Relaxed crystal structures

CuZnW2O8 (P1), relaxed in r2SCAN+U:
{"group": "P1", "cell": {"a": 4.689, "b": 4.89, "c": 5.803, "alpha": 88.74, "beta": 85.28, "gamma": 88.09}, "sites": [["Cu", "1a", 0, 0, 0], ["Zn", "1a", 0.9914, 0.4863, 0.6517], ["W", "1a", 0.4931, 0.5086, 0.1601], ["W", "1a", 0.511, 0.0009, 0.5176], ["O", "1a", 0.2385, 0.15, 0.7256], ["O", "1a", 0.249, 0.6707, 0.9767], ["O", "1a", 0.2889, 0.6891, 0.4507], ["O", "1a", 0.2898, 0.2023, 0.2499], ["O", "1a", 0.7218, 0.3137, 0.4427], ["O", "1a", 0.7216, 0.8234, 0.2228], ["O", "1a", 0.7504, 0.8321, 0.6982], ["O", "1a", 0.7665, 0.3415, 0.9655]]}

CuZnW2O8 (P-1), relaxed in r2SCAN+U:
{"group": "P-1", "cell": {"a": 9.364, "b": 5.772, "c": 4.897, "alpha": 91.1, "beta": 91.75, "gamma": 86.15}, "sites": [["Cu", "2i", 0.9987, 0.6602, 0.2478], ["Zn", "2i", 0.5009, 0.6768, 0.2446], ["W", "2i", 0.2554, 0.1901, 0.2486], ["W", "2i", 0.2456, 0.8341, 0.7432], ["O", "2i", 0.3767, 0.3826, 0.4019], ["O", "2i", 0.1234, 0.6551, 0.569], ["O", "2i", 0.3587, 0.9051, 0.4289], ["O", "2i", 0.1433, 0.1323, 0.5643], ["O", "2i", 0.1175, 0.3893, 0.0882], ["O", "2i", 0.3787, 0.6306, 0.8951], ["O", "2i", 0.1445, 0.9175, 0.0506], ["O", "2i", 0.3611, 0.1136, 0.935]]}

Ca2TiWO6 (P21/c), relaxed in r2SCAN+U:
{"group": "P2_1/c", "cell": {"a": 5.43, "b": 5.567, "c": 9.44, "beta": 125.44}, "sites": [["Ca", "4e", 0.2626, 0.0487, 0.7488], ["Ti", "2a", 0, 0, 0], ["W", "2d", 0.5, 0, 0.5], ["O", "4e", 0.1596, 0.0254, 0.2478], ["O", "4e", 0.2444, 0.7165, 0.0481], ["O", "4e", 0.3397, 0.2068, 0.0458]]}

Mg2MnWO6 (R3), relaxed in r2SCAN+U:
{"group": "R3", "cell": {"a": 5.182, "c": 14.025}, "sites": [["Mg", "3a", 0, 0, 0], ["Mg", "3a", 0, 0, 0.4999], ["Mn", "3a", 0, 0, 0.2167], ["W", "3a", 0, 0, 0.7035], ["O", "9b", 0.0035, 0.6424, 0.4338], ["O", "9b", 0.0077, 0.291, 0.6093]]}

Mg2MnWO6 (R3), relaxed in r2SCAN+U:
{"group": "R3", "cell": {"a": 5.22, "c": 13.767}, "sites": [["Mn", "3a", 0, 0, 0.997], ["Mg", "3a", 0, 0, 0.5153], ["Mg", "3a", 0, 0, 0.2239], ["W", "3a", 0, 0, 0.7224], ["O", "9b", 0.0082, 0.6374, 0.4567], ["O", "9b", -0.0284, 0.27, 0.6267]]}

Ba2MnWO6 (Fm-3m), relaxed in r2SCAN+U:
{"group": "Fm-3m", "cell": {"a": 8.223}, "sites": [["Ba", "8c", 0.25, 0.25, 0.25], ["Mn", "4a", 0, 0, 0], ["W", "4b", 0.5, 0.5, 0.5], ["O", "24e", 0.2656, 0, 0]]}

LuWO4 (P2/c), relaxed in r2SCAN+U:
{"group": "P2/c", "cell": {"a": 5.07, "b": 5.38, "c": 5.214, "beta": 96.29}, "sites": [["Lu", "2e", 0, 0.2348, 0.25], ["W", "2f", 0.5, 0.6978, 0.25], ["O", "4g", 0.2422, 0.0838, 0.6012], ["O", "4g", 0.2625, 0.4353, 0.9851]]}

Ca2MnWO6 (P21/c), relaxed in r2SCAN+U:
{"group": "P2_1/n", "cell": {"a": 5.446, "b": 5.668, "c": 7.8, "beta": 90.34}, "sites": [["Ca", "4e", 0.9851, 0.0572, 0.2532], ["Mn", "2b", 0.5, 0, 0], ["W", "2c", 0.5, 0, 0.5], ["O", "4e", 0.1021, 0.4614, 0.2349], ["O", "4e", 0.7135, 0.3138, 0.0479], ["O", "4e", 0.1803, 0.2186, 0.9415]]}
